Relaxed crystal structures

LaY7O12 (C2/c), relaxed in HSE06:
{"group": "C2/c", "cell": {"a": 15.051, "b": 10.683, "c": 10.675, "beta": 134.76}, "sites": [["La", "4a", 0, 0, 0], ["Y", "4b", 0, 0.5, 0], ["Y", "4e", 0, 0.2232, 0.25], ["Y", "4e", 0, 0.7149, 0.25], ["Y", "8f", 0.2191, 0.2512, 0.7206], ["Y", "8f", 0.2463, 0.4982, 0.5273], ["O", "8f", 0.0967, 0.3717, 0.4579], ["O", "8f", 0.1065, 0.1334, 0.7548], ["O", "8f", 0.128, 0.3587, 0.0297], ["O", "8f", 0.1334, 0.1451, 0.238], ["O", "8f", 0.1406, 0.4039, 0.7699], ["O", "8f", 0.146, 0.1068, 0.5141]]}

BaSrLaBiO6 (P-1), relaxed in HSE06:
{"group": "P-1", "cell": {"a": 6.095, "b": 6.18, "c": 8.68, "alpha": 90.23, "beta": 90.49, "gamma": 89.95}, "sites": [["Ba", "2i", 0.0084, 0.5334, 0.7503], ["Sr", "2i", 0.4882, 0.0394, 0.7514], ["La", "1a", 0, 0, 0], ["La", "1h", 0.5, 0.5, 0.5], ["Bi", "1b", 0, 0, 0.5], ["Bi", "1e", 0.5, 0.5, 0], ["O", "2i", 0.099, 0.0146, 0.2676], ["O", "2i", 0.1972, 0.2703, 0.5464], ["O", "2i", 0.2246, 0.3044, 0.9636], ["O", "2i", 0.2725, 0.8045, 0.5537], ["O", "2i", 0.3141, 0.7794, 0.9469], ["O", "2i", 0.4239, 0.5465, 0.2331]]}

SrCaLaBiO6 (Pc), relaxed in HSE06:
{"group": "Pc", "cell": {"a": 5.861, "b": 6.122, "c": 10.341, "beta": 124.83}, "sites": [["Sr", "2a", 0, 0.2045, 0], ["La", "2a", 0.2574, 0.2568, 0.7451], ["Ca", "2a", 0.4981, 0.2946, 0.4769], ["Bi", "2a", 0.7644, 0.2413, 0.2517], ["O", "2a", 0.1222, 0.1863, 0.4827], ["O", "2a", 0.4323, 0.3188, 0.0219], ["O", "2a", 0.5326, 0.057, 0.3092], ["O", "2a", 0.6544, 0.4906, 0.832], ["O", "2a", 0.8554, 0.0546, 0.682], ["O", "2a", 1.0323, 0.412, 0.2169]]}

BaSrLaBiO6 (Pc), relaxed in HSE06:
{"group": "Pc", "cell": {"a": 6.092, "b": 6.19, "c": 10.549, "beta": 124.81}, "sites": [["Ba", "2a", 0.004, 0.2246, 0], ["La", "2a", 0.2616, 0.2435, 0.7496], ["Sr", "2a", 0.5271, 0.298, 0.5002], ["Bi", "2a", 0.763, 0.2497, 0.2517], ["O", "2a", 0.0972, 0.2258, 0.4828], ["O", "2a", 0.4507, 0.288, 0.0174], ["O", "2a", 0.5356, 0.0607, 0.3018], ["O", "2a", 0.6074, 0.484, 0.8008], ["O", "2a", 0.8918, 0.0286, 0.6974], ["O", "2a", 0.9843, 0.4588, 0.2085]]}
